Relaxed structures from a DFT study of interstitial H near the interface of SiO2 on Si(001)

They can include metastable forms and reference structures, such as a clean host or a free molecule. Learned potentials proposed many of the starting structures, and made any amorphous part.

A periodic cell (H13O172Si332, charge +1), relaxed in HSE06:
517
Lattice="12.1738 12.1738 0 -12.1738 12.1738 0 -0.3008 0.1299 29.8115" pbc="T T T"
O 0.969 8.331 0.032
O 0.969 20.504 0.034
O 5.979 6.083 0.133
Si -2.803 11.262 0.129
Si 9.371 11.264 0.13
O 5.98 18.251 0.129
O -8.354 13.549 0.252
O 3.822 13.549 0.254
Si 2.463 8.955 0.416
Si 2.464 21.129 0.417
O -1.742 10.113 0.51
O -1.743 22.286 0.511
Si 4.489 5.561 0.645
Si -5.045 10.57 0.649
Si -9.906 13.098 0.565
Si 2.27 13.097 0.565
Si 4.489 17.732 0.645
Si -4.708 6.622 0.689
Si -0.446 7.684 0.651
Si 7.13 10.572 0.652
Si -6.875 14.09 0.716
Si 5.301 14.09 0.718
Si -4.707 18.8 0.692
Si -0.446 19.859 0.651
Si -0.265 3.913 0.765
Si -0.265 16.086 0.763
Si -2.61 3.295 0.926
Si -2.611 15.469 0.924
O -2.304 12.497 1.026
O 9.871 12.498 1.027
Si -9.847 10.983 1.701
Si 2.328 10.982 1.701
Si 3.52 7.345 1.833
Si 3.523 19.517 1.832
Si -4.967 8.591 1.946
Si -1.261 9.438 1.942
Si -6.055 12.25 1.943
Si 6.122 12.252 1.948
Si -1.26 21.613 1.943
Si 1.119 2.436 1.971
Si -0.071 5.877 2.004
Si 7.209 8.596 1.952
Si 1.12 14.61 1.969
Si -0.07 18.05 2.002
Si -3.756 4.977 2.06
Si -7.352 15.914 2.074
Si 4.827 15.914 2.076
Si -3.758 17.151 2.057
Si -2.514 13.575 2.237
Si 9.662 13.576 2.24
Si -6.847 8.011 3.249
Si 5.324 8.017 3.247
Si 0.523 10.416 3.18
Si -7.996 11.56 3.159
Si 4.179 11.56 3.16
Si 0.522 22.593 3.182
Si 2.924 3.146 3.326
Si 1.769 6.646 3.271
Si -3.133 9.088 3.34
Si 9.044 9.098 3.347
Si 2.926 15.318 3.324
Si 1.771 18.82 3.268
Si -1.922 5.561 3.405
Si -4.369 12.861 3.449
Si -5.534 16.463 3.417
Si 6.644 16.461 3.422
Si -1.923 17.737 3.4
Si -0.588 1.783 3.464
Si 7.808 12.864 3.454
Si -0.588 13.954 3.459
Si -6.179 6.182 4.649
Si 5.983 6.184 4.641
Si 1.13 8.55 4.556
Si -7.422 9.803 4.636
Si 4.754 9.806 4.641
Si -8.627 13.397 4.567
Si 3.551 13.398 4.567
Si 1.132 20.725 4.552
Si -1.295 3.681 4.702
Si 2.364 4.921 4.73
Si -3.739 10.952 4.67
Si 8.445 10.963 4.685
Si -0.047 12.109 4.732
Si -1.297 15.854 4.693
Si 2.372 17.096 4.726
Si -0.047 24.284 4.736
Si -2.519 7.348 4.776
Si -4.977 14.658 4.791
Si 7.207 14.661 4.799
Si -2.519 19.522 4.772
Si 4.198 5.535 6.043
Si -0.646 7.974 6.029
Si 2.932 9.159 5.982
Si -5.582 10.364 6.016
Si 6.596 10.371 6.02
Si -1.917 11.535 6.034
Si -10.392 12.788 6.023
Si 1.785 12.782 6.02
Si -6.846 14.01 6.025
Si 5.334 14.009 6.026
Si 0.523 16.482 6.038
Si 4.205 17.706 6.045
Si -0.647 20.155 6.024
Si 2.932 21.333 5.98
Si -3.106 3.076 6.085
Si 0.521 4.309 6.052
Si -4.373 6.737 6.066
Si 10.263 11.56 6.057
Si -3.112 15.248 6.07
Si -4.386 18.923 6.051
Si 1.141 2.458 7.369
Si -3.743 4.905 7.416
Si -0.072 6.137 7.395
Si 3.566 7.356 7.383
Si -4.969 8.56 7.413
Si 7.202 8.562 7.416
Si -1.294 9.756 7.426
Si -9.817 10.969 7.382
Si 2.36 10.97 7.386
Si -6.199 12.191 7.374
Si 5.988 12.199 7.383
Si -2.537 13.378 7.362
Si 9.67 13.407 7.402
Si 1.147 14.637 7.356
Si -7.409 15.853 7.378
Si 4.78 15.853 7.381
Si -3.776 17.079 7.389
Si -0.059 18.312 7.379
Si 3.574 19.532 7.379
Si -1.293 21.934 7.425
Si -0.68 1.862 8.744
Si 2.95 3.082 8.74
Si 1.752 6.729 8.749
Si -8.007 11.574 8.748
Si 4.176 11.573 8.748
Si -4.365 12.801 8.727
Si 7.824 12.816 8.734
Si -0.688 13.969 8.679
Si 2.963 15.237 8.736
Si -1.934 17.758 8.696
Si 1.752 18.92 8.745
Si -1.902 5.523 8.75
Si -6.783 7.941 8.773
Si 5.385 7.942 8.769
Si -3.131 9.142 8.773
Si 0.533 10.399 8.76
Si 6.603 16.446 8.759
Si -5.591 16.45 8.753
Si -3.132 21.326 8.773
Si 0.53 22.578 8.758
Si -1.584 15.773 9.877
Si -1.276 3.695 10.105
Si 2.368 4.902 10.11
Si -2.531 7.306 10.134
Si 1.124 8.552 10.091
Si -7.388 9.77 10.114
Si 4.785 9.768 10.116
Si -3.743 10.994 10.095
Si 8.433 11.003 10.1
Si -12.255 12.233 10.116
Si -0.079 12.228 10.127
Si -8.632 13.417 10.087
Si 3.574 13.418 10.094
Si -4.999 14.615 10.093
Si 7.238 14.635 10.113
Si 2.445 17.098 10.074
Si -6.196 18.269 10.129
Si 6.01 18.273 10.13
Si -2.548 19.491 10.147
Si 1.13 20.737 10.091
H -0.376 15.973 10.905
Si 2.948 9.141 11.438
Si -6.816 14.012 11.448
Si 5.4 14.022 11.447
Si -0.692 20.118 11.445
Si 2.952 21.319 11.442
Si -3.108 3.106 11.464
Si 0.567 4.277 11.47
Si 4.164 5.497 11.516
Si -4.345 6.68 11.511
Si -0.692 7.928 11.453
Si -5.565 10.398 11.459
Si 6.609 10.401 11.457
Si -1.922 11.62 11.451
Si 10.255 11.633 11.452
Si -10.439 12.837 11.481
Si 1.756 12.839 11.476
Si -3.205 15.249 11.48
Si 4.208 17.681 11.532
Si -4.372 18.856 11.505
Si 0.88 16.555 11.701
Si -0.032 6.104 12.802
Si 3.529 7.35 12.847
Si -4.982 8.552 12.779
Si 7.184 8.555 12.781
Si -1.339 9.766 12.762
Si -9.841 10.967 12.764
Si 2.333 10.962 12.764
Si -6.177 12.226 12.822
Si 6.001 12.226 12.826
Si -2.488 13.464 12.814
Si 9.681 13.476 12.819
Si -7.374 15.816 12.845
Si -1.342 21.95 12.763
Si 1.184 2.487 12.889
Si -3.721 4.864 12.918
Si 4.822 15.81 12.854
Si -3.74 17.049 12.914
Si -0.035 18.343 12.86
Si 3.54 19.532 12.852
Si 1.251 14.613 12.969
Si -3.183 9.203 14.108
Si 8.989 9.201 14.105
Si 0.501 10.325 14.081
Si -8.032 11.558 14.123
Si 4.144 11.557 14.121
Si 0.503 22.5 14.084
Si -0.678 1.905 14.208
Si -1.812 5.512 14.18
Si 1.736 6.697 14.24
Si -6.791 7.985 14.161
Si 5.371 7.982 14.155
Si -4.346 12.928 14.156
Si 7.831 12.926 14.157
Si -0.68 14.085 14.214
Si -1.825 17.672 14.189
Si -9.127 15.191 14.285
Si 3.105 15.182 14.337
Si -5.604 16.398 14.279
Si 6.589 16.399 14.283
Si 1.766 18.892 14.277
Si -2.453 7.406 15.418
Si -3.8 11.071 15.424
Si 8.374 11.067 15.424
Si -0.095 12.153 15.409
Si -2.457 19.579 15.417
Si -0.098 24.327 15.411
Si -6.194 6.167 15.482
Si 1.055 8.545 15.548
Si -7.396 9.791 15.535
Si 4.775 9.788 15.534
Si -6.201 18.342 15.48
Si -1.247 3.715 15.632
Si 2.502 4.898 15.596
Si -8.582 13.278 15.618
Si 3.616 13.257 15.646
Si -1.247 15.886 15.644
Si 2.516 17.072 15.619
Si 1.058 20.737 15.568
Si -5.03 14.565 15.745
Si 7.153 14.562 15.751
Si -4.226 6.599 16.638
Si -4.232 18.769 16.637
Si -1.889 11.437 16.711
Si 10.284 11.433 16.712
Si -9.329 9.365 16.819
Si 2.837 9.351 16.806
Si -5.73 10.933 16.76
Si 6.447 10.924 16.762
Si -10.395 12.28 16.797
Si 1.78 12.273 16.802
Si -3.282 3.561 16.88
Si 0.685 4.324 16.927
Si -0.921 8.459 16.869
Si -3.292 15.73 16.883
Si 0.689 16.495 16.935
Si -0.924 20.629 16.875
Si 4.306 5.572 17.005
Si -6.642 13.216 16.995
Si 5.554 13.207 17.012
Si 4.321 17.755 17.02
O -3.88 5.071 17.104
O -3.882 17.242 17.101
O -1.43 9.957 17.229
O -1.44 22.124 17.233
O -9.835 10.832 17.314
O 2.321 10.815 17.306
O 0.399 5.775 17.603
O 0.402 17.945 17.608
H -7.377 16.515 17.693
H 4.807 16.524 17.709
O -4.323 7.635 17.891
H -2.131 12.319 17.883
H 10.038 12.312 17.884
O -4.317 19.804 17.891
O 3.087 8.417 18.139
O -5.286 10.161 18.149
O 3.089 20.6 18.149
O 1.059 3.346 18.176
O 6.889 10.152 18.151
O -10.913 12.944 18.186
O 1.262 12.934 18.193
O 1.055 15.51 18.178
O -2.953 3.114 18.419
O -0.835 7.839 18.374
O -2.961 15.284 18.421
O -0.841 20.006 18.377
Si 4.156 7.298 18.645
Si 4.16 19.482 18.655
Si -0.471 6.345 18.836
Si -5.134 8.686 18.801
Si 7.038 8.677 18.801
Si -0.474 18.514 18.84
O 5.551 8.066 18.941
Si 1.586 2.09 19.039
O -1.807 5.466 18.978
O -6.621 8.079 18.954
Si 1.588 14.256 19.044
O -1.808 17.631 18.973
Si -7.571 13.501 19.211
Si 4.605 13.498 19.216
O 3.199 14.348 19.227
O -8.976 14.351 19.23
Si -2.507 4.151 19.592
Si -2.508 16.319 19.593
O -7.862 12.01 19.814
O 4.31 12.008 19.818
O 3.731 6.718 20.122
O 3.73 18.897 20.128
O 0.4 6.339 20.172
O -4.327 8.835 20.186
O 7.841 8.827 20.188
O -6.544 14.28 20.187
O 5.624 14.283 20.197
O 0.394 18.506 20.177
O 0.782 1.977 20.437
O -3.769 4.643 20.441
O 0.785 14.147 20.442
O -3.765 16.815 20.445
O -1.413 3.408 20.477
O -1.411 15.576 20.473
H -10.048 11.001 20.618
H 2.122 11.005 20.622
O -6.09 17.907 20.799
O 6.08 17.905 20.802
H 2.413 7.945 21.073
O -3.451 11.146 21.138
O 8.723 11.143 21.133
Si -8.716 11.388 21.074
Si 3.455 11.388 21.078
O -1.584 13.045 21.139
O 10.586 13.046 21.133
O -4.174 13.635 21.093
O 7.996 13.631 21.093
H 2.41 20.119 21.075
Si -0.64 2.195 21.175
Si -0.638 14.367 21.179
Si 4.711 6.357 21.385
Si 4.711 18.531 21.39
Si -4.902 4.922 21.53
Si -4.05 9.698 21.526
Si 8.121 9.696 21.524
Si -5.625 14.193 21.515
Si 6.549 14.194 21.52
Si -4.903 17.095 21.531
Si 0.536 6.96 21.653
O 1.713 8.057 21.72
O -7.964 10.104 21.703
O 4.205 10.103 21.706
Si -3.059 12.612 21.663
Si 9.114 12.61 21.659
Si 0.532 19.133 21.656
O 1.705 20.235 21.717
O -0.848 7.669 22.057
O -5.456 15.687 22.103
O 6.723 15.688 22.107
O -0.853 19.839 22.059
O -7.123 7.699 22.207
O 5.05 7.699 22.202
O -8.823 12.53 22.218
O 3.351 12.531 22.221
O 4.011 5.234 22.302
O -5.452 9.808 22.304
O 6.719 9.809 22.302
O 4.007 17.408 22.306
O -2.983 9.023 22.508
O -2.986 21.196 22.508
O 0.791 5.7 22.631
Si -6.935 9.255 22.599
Si 5.237 9.254 22.598
O -6.316 13.254 22.646
O 0.793 17.875 22.634
O -0.402 2.652 22.705
O 5.859 13.255 22.653
O -0.401 14.83 22.707
O -4.4 5.82 22.779
O -4.402 17.991 22.781
O -2.206 4.568 23.207
Si -1.788 8.237 23.223
Si -7.839 13.316 23.222
Si 4.335 13.316 23.225
O -8.276 14.863 23.177
O 3.898 14.863 23.18
O -2.205 16.744 23.207
Si -1.792 20.411 23.224
O -3.132 12.708 23.277
O 9.043 12.703 23.274
Si 3.88 4.239 23.571
Si 3.878 16.413 23.575
Si -1.168 3.51 23.844
Si -1.168 15.686 23.846
Si -3.217 5.643 23.868
Si -3.219 17.816 23.869
O -2.438 7.033 24.093
O -2.443 19.207 24.096
Si 1.082 5.317 24.163
O -0.907 9.151 24.232
O -7.172 9.421 24.199
O 5.002 9.419 24.198
Si 1.082 17.492 24.166
O -0.909 21.324 24.233
O 2.462 4.518 24.273
O 2.461 16.69 24.277
O -0.871 12.417 24.484
O 11.304 12.414 24.483
Si -2.319 13.112 24.603
Si 9.855 13.109 24.6
O -2.064 2.521 24.748
O -0.08 4.326 24.713
O -7.934 12.638 24.695
O 4.24 12.638 24.698
O -0.081 16.503 24.716
O -7.129 16.701 24.662
O 5.044 16.702 24.664
O -2.063 14.698 24.75
O 1.146 6.669 25.026
O -10.476 11.999 24.981
O 1.697 12 24.982
O 1.148 18.844 25.029
O 4.804 7.056 25.163
O 4.803 19.231 25.163
O -3.771 5.111 25.28
O -3.769 17.283 25.282
Si -6.738 8.51 25.47
Si 5.436 8.509 25.47
O -5.115 8.502 25.636
O 7.059 8.502 25.636
Si -11.95 12.154 25.627
Si 0.223 12.154 25.628
Si -0.996 9.372 25.842
Si -9.088 12.283 25.775
Si 3.085 12.282 25.776
Si -0.997 21.545 25.843
Si 4.947 5.612 25.859
O -3.108 12.631 25.905
O 9.066 12.628 25.903
Si 4.947 17.787 25.861
O -2.584 9.415 26.123
O -2.584 21.589 26.124
O -0.245 10.743 26.305
O -0.244 22.916 26.305
Si 1.126 7.372 26.475
O 2.262 8.522 26.514
Si 1.126 19.547 26.477
O 2.262 20.697 26.517
O 0.319 1.304 26.597
O -0.302 8.13 26.633
Si -4.098 9.269 26.643
Si 8.075 9.269 26.643
O 0.318 13.478 26.598
O -0.302 20.303 26.634
O -8.869 11.01 26.74
O 3.304 11.009 26.741
O -5.891 17.9 26.745
O 6.284 17.902 26.745
Si -4.418 5.073 26.751
O 3.686 5.219 26.768
O -4.703 10.76 26.834
O 7.471 10.76 26.836
O -9.263 13.568 26.751
O 2.911 13.568 26.753
Si -4.418 17.246 26.752
O 3.686 17.394 26.77
O -7.361 8.989 26.889
O 4.812 8.989 26.888
Si -3.883 12.104 27.196
Si 8.292 12.104 27.196
O -4.704 15.729 27.209
O 7.47 15.731 27.209
Si -8.856 9.486 27.265
Si 3.317 9.485 27.264
Si -10.613 14.098 27.478
Si 1.56 14.099 27.478
O 1.751 3.545 27.639
O 1.398 6.201 27.58
O 1.75 15.719 27.637
O 1.398 18.375 27.582
Si 2.486 5 27.813
O -3.449 5.886 27.769
O -4.886 13.216 27.777
O 7.29 13.218 27.776
Si 2.485 17.174 27.814
O -3.45 18.058 27.772
O -4.006 8.479 28.047
O -4.006 20.652 28.047
O -2.843 11.736 28.378
O 9.332 11.737 28.378
Si -4.881 14.693 28.424
Si 7.294 14.695 28.425
Si -3.437 7.156 28.804
Si -3.437 19.33 28.804
O -9.164 9.392 28.855
O 3.01 9.391 28.854
O -10.893 13.39 28.91
O 1.282 13.391 28.91
H -0.169 4.276 29.167
H -6.137 10.485 29.222
H 6.037 10.486 29.226
H -0.169 16.45 29.165
O 3.169 5.172 29.275
O -1.913 7.425 29.348
O -6.274 14.771 29.262
O 5.901 14.77 29.263
O 3.168 17.342 29.277
O -1.913 19.598 29.349
O -3.617 14.99 29.379
O 8.557 14.991 29.38
